Relaxed structures from a DFT study of these cases:
- the sublimation Cu2(iPr-amd)2(s) → Cu2(iPr-amd)2(g); molecular crystal, 4 formula units per primitive cell
- the sublimation 1/2 Cu2(iPr-amd)2(s) → CuC8H17N2(g); molecular crystal, 4 formula units per primitive cell
- gaseous Cu2(iPr-amd)2 in the saturated vapor over solid Cu2(iPr-amd)2; molecular crystal, 4 formula units per primitive cell
- gaseous CuC8H17N2 in the saturated vapor over solid Cu2(iPr-amd)2; molecular crystal, 4 formula units per primitive cell
- gaseous CuC8H17N2, the monomer of Cu2(iPr-amd)2; 4 formula units per primitive cell

They can include metastable forms, forms that only their symmetry keeps from distorting, and reference structures, such as a clean host or a free molecule. Many lattices were held, and may come from another functional.

The crystal (CuC8H17N2), relaxed in rev-vdW-DF2 with the lattice free:
{"group": "C2/c", "cell": {"a": 25.45, "b": 11.08, "c": 18.62, "beta": 132.86}, "sites": [["C", "8f", 0.0175, 0.3579, 0.433], ["C", "8f", 0.0629, 0.1983, 0.3901], ["C", "8f", 0.0649, 0.2565, 0.9512], ["C", "8f", 0.0703, 0.2533, 0.472], ["C", "8f", 0.0893, 0.1041, 0.7828], ["C", "8f", 0.0964, 0.1579, 0.6119], ["C", "8f", 0.0994, 0.493, 0.8088], ["C", "8f", 0.1324, 0.0602, 0.7579], ["C", "8f", 0.1398, 0.2697, 0.0535], ["C", "8f", 0.1477, 0.2601, 0.6765], ["C", "8f", 0.1549, 0.4003, 0.0901], ["C", "8f", 0.1579, 0.0694, 0.2938], ["C", "8f", 0.1755, 0.4842, 0.3524], ["C", "8f", 0.2072, 0.3723, 0.4181], ["C", "8f", 0.2077, 0.0407, 0.1336], ["C", "8f", 0.2285, 0.124, 0.0918], ["Cu", "8f", 0.0165, 0.0491, 0.0709], ["Cu", "8f", 0.2066, 0.3231, 0.9805], ["H", "8f", 0.0085, 0.1612, 0.3317], ["H", "8f", 0.0227, 0.3982, 0.4918], ["H", "8f", 0.0233, 0.2904, 0.9496], ["H", "8f", 0.0261, 0.4296, 0.401], ["H", "8f", 0.038, 0.3241, 0.1239], ["H", "8f", 0.0411, 0.0477, 0.7447], ["H", "8f", 0.0528, 0.161, 0.9285], ["H", "8f", 0.0615, 0.3069, 0.8971], ["H", "8f", 0.0655, 0.4268, 0.2689], ["H", "8f", 0.0715, 0.1982, 0.7591], ["H", "8f", 0.0722, 0.2671, 0.3571], ["H", "8f", 0.0744, 0.4158, 0.7579], ["H", "8f", 0.1003, 0.473, 0.8678], ["H", "8f", 0.1014, 0.124, 0.418], ["H", "8f", 0.1115, 0.1311, 0.2554], ["H", "8f", 0.1146, 0.4312, 0.0918], ["H", "8f", 0.1217, 0.0994, 0.8624], ["H", "8f", 0.1256, 0.2888, 0.5274], ["H", "8f", 0.1318, 0.3443, 0.6351], ["H", "8f", 0.1419, 0.2145, 0.1048], ["H", "8f", 0.1492, 0.0373, 0.0858], ["H", "8f", 0.1504, 0.2779, 0.7369], ["H", "8f", 0.1534, 0.4612, 0.0416], ["H", "8f", 0.1712, 0.4673, 0.2899], ["H", "8f", 0.1757, 0.291, 0.3763], ["H", "8f", 0.181, 0.1165, 0.7982], ["H", "8f", 0.1891, 0.0747, 0.3729], ["H", "8f", 0.1916, 0.1017, 0.2805], ["H", "8f", 0.2027, 0.2382, 0.7096], ["H", "8f", 0.2071, 0.3848, 0.4768], ["H", "8f", 0.2085, 0.4084, 0.1644], ["H", "8f", 0.2259, 0.0521, 0.6414], ["H", "8f", 0.2306, 0.0714, 0.2063], ["H", "8f", 0.2369, 0.1435, 0.5467], ["N", "8f", 0.0586, 0.1589, 0.5153], ["N", "8f", 0.0893, 0.0662, 0.6516], ["N", "8f", 0.1947, 0.23, 0.053], ["N", "8f", 0.2197, 0.408, 0.9065]]}

A free molecule (16 C, 2 Cu, 34 H and 4 N atoms), relaxed in rev-vdW-DF2:
56
pbc="F F F"
H 3.978 -1.972 0.933
H 4.391 -1.028 -0.498
H 3.726 -2.664 -0.682
H -3.978 1.972 -0.933
H -4.391 1.028 0.498
H -3.726 2.664 0.682
H 1.564 -0.775 -3.695
H 2.767 0.404 -4.3
H 1.318 0.967 -3.423
H 4.148 1.306 -0.901
H 2.834 2.196 -1.702
H 4.257 1.667 -2.649
H 0.183 -3.934 1.093
H 0.729 -4.258 2.767
H -0.37 -2.892 2.427
H 1.327 -1.252 3.525
H 2.366 -2.657 3.907
H 3.024 -1.265 2.997
H -0.183 3.934 -1.093
H -0.729 4.258 -2.767
H 0.37 2.892 -2.427
H -1.327 1.252 -3.525
H -2.366 2.657 -3.907
H -3.024 1.265 -2.997
H -1.564 0.775 3.695
H -2.767 -0.404 4.3
H -1.318 -0.967 3.423
H -4.148 -1.306 0.901
H -2.834 -2.196 1.702
H -4.257 -1.667 2.649
H 3.593 -0.725 -2.282
H 2.514 -3.193 1.459
H -2.514 3.193 -1.459
H -3.593 0.725 2.282
C 2.257 -1.159 -0.113
C -2.257 1.159 0.113
N 1.913 -0.282 -1.067
N 1.368 -1.527 0.821
N -1.368 1.527 -0.821
N -1.913 0.282 1.067
Cu 0.282 0.646 -0.979
Cu -0.282 -0.646 0.979
C 3.662 -1.736 -0.089
C -3.662 1.736 0.089
C 2.079 0.171 -3.472
C 3.57 1.385 -1.835
C 0.489 -3.465 2.04
C 2.134 -1.898 3.142
C -0.489 3.465 -2.04
C -2.134 1.898 -3.142
C -2.079 -0.171 3.472
C -3.57 -1.385 1.835
C 2.843 0.073 -2.149
C 1.696 -2.549 1.825
C -1.696 2.549 -1.825
C -2.843 -0.073 2.149

A free molecule (8 C, 1 Cu, 17 H and 2 N atoms), relaxed in rev-vdW-DF2:
28
pbc="F F F"
H -0.646 -2.264 0.38
H -1.936 -1.039 0.45
H -0.896 -1.303 1.861
H 3.39 -1.647 -0.82
H 2.982 -2.701 -2.207
H 2.968 -0.923 -2.393
H 0.518 -1.055 -3.23
H 0.569 -2.834 -3.04
H -0.703 -1.877 -2.229
H 0.405 2.239 3.077
H -1.166 3.092 3.151
H 0.002 3.469 1.852
H -2.662 1.383 0.132
H -1.846 2.966 0.113
H -2.986 2.565 1.432
H 1.09 -2.546 -0.6
H -1.421 0.782 2.234
Cu 1.483 1.495 -0.545
N 1.008 -0.439 -0.637
C 0.044 -0.209 0.259
N -0.008 1.054 0.698
C -0.906 -1.269 0.761
C 2.742 -1.753 -1.703
C 0.358 -1.885 -2.521
C -0.413 2.659 2.474
C -2.206 2.156 0.77
C 1.268 -1.703 -1.299
C -1.031 1.586 1.577

A free molecule (8 C, 1 Cu, 17 H and 2 N atoms), relaxed in rev-vdW-DF2:
28
pbc="F F F"
H 0.311 0.622 2.277
H 0.236 2.009 1.161
H 1.714 1.034 1.259
H -0.682 -3.411 1.509
H -2.092 -3.138 2.576
H -2.282 -3.077 0.799
H -2.374 0.563 1.871
H -3.287 -0.699 1.008
H -3.096 -0.792 2.784
H 2.696 -0.167 -2.427
H 3.085 0.259 -0.743
H 3.485 1.395 -2.062
H -0.099 2.367 -2.799
H 0.782 1.071 -3.648
H 1.602 2.62 -3.295
H -0.627 -1.132 2.489
H 1.423 2.144 -0.849
Cu -0.691 -1.27 -1.59
N -0.659 -0.986 0.387
C 0.1 0.095 0.18
N 0.376 0.337 -1.105
C 0.615 0.983 1.288
C -1.608 -2.831 1.636
C -2.592 -0.516 1.843
C 2.74 0.665 -1.706
C 0.883 1.882 -2.908
C -1.309 -1.332 1.637
C 1.351 1.305 -1.571
